Relaxed structures from a DFT study of gaseous GeCl3(NCO); name: trichloro(isocyanato)germane

They can include metastable forms and fragments. An ion may have rearranged or come apart. Learned potentials proposed many of the starting structures.

The neutral form of GeCl3(NCO) (1 C, 3 Cl, 1 Ge, 1 N and 1 O atoms, singlet), relaxed in ωB97X-D3(BJ):
7
pbc="F F F"
Ge 0.737 0.503 0.156
Cl -0.31 2.11 -0.733
Cl 1.151 0.959 2.171
Cl 2.542 0.172 -0.876
O -2.474 -1.519 -0.553
C -1.394 -1.225 -0.25
N -0.253 -1 0.084

The cation of GeCl3(NCO) (1 C, 3 Cl, 1 Ge, 1 N and 1 O atoms, charge +1, doublet), relaxed in ωB97X-D3(BJ):
7
pbc="F F F"
Ge 0.171 0.352 1.059
Cl 0.087 2.338 0.478
Cl 1.812 -0.216 2.167
Cl -1.646 -0.542 1.54
O -0.616 -0.662 -2.824
C -0.168 -0.624 -1.771
N 0.36 -0.645 -0.649

The anion of GeCl3(NCO) (1 C, 3 Cl, 1 Ge, 1 N and 1 O atoms, charge -1, doublet), relaxed in ωB97X-D3(BJ):
7
pbc="F F F"
Ge 0.648 0.864 -0.015
Cl -1.133 2.389 0.134
Cl 1.578 1.077 1.976
Cl 2.366 -0.183 -1.225
O -1.929 -2.093 -0.833
C -1.155 -1.371 -0.312
N -0.376 -0.684 0.275

The neutral form of GeCl2(NCO) (1 C, 2 Cl, 1 Ge, 1 N and 1 O atoms, doublet), relaxed in ωB97X-D3(BJ):
6
pbc="F F F"
Ge 0.774 -0.516 -0.737
Cl 2.008 -2.044 0.101
Cl 1.908 1.297 -0.886
O -2.549 1.062 0.568
C -1.571 0.439 0.486
N -0.569 -0.239 0.469

The cation of GeCl2(NCO) (1 C, 2 Cl, 1 Ge, 1 N and 1 O atoms, charge +1, singlet), relaxed in ωB97X-D3(BJ):
6
pbc="F F F"
Ge 0.907 -0.473 -0.188
Cl 1.782 -2.304 -0.039
Cl 1.967 1.112 -0.927
O -2.362 1.398 0.449
C -1.553 0.598 0.374
N -0.74 -0.331 0.33

The anion of GeCl2(NCO) (1 C, 2 Cl, 1 Ge, 1 N and 1 O atoms, charge -1, singlet), relaxed in ωB97X-D3(BJ):
6
pbc="F F F"
Ge 0.74 -0.51 -1.076
Cl 1.932 -1.946 0.245
Cl 2.117 1.304 -0.852
O -2.706 0.735 0.802
C -1.6 0.384 0.545
N -0.483 0.033 0.336
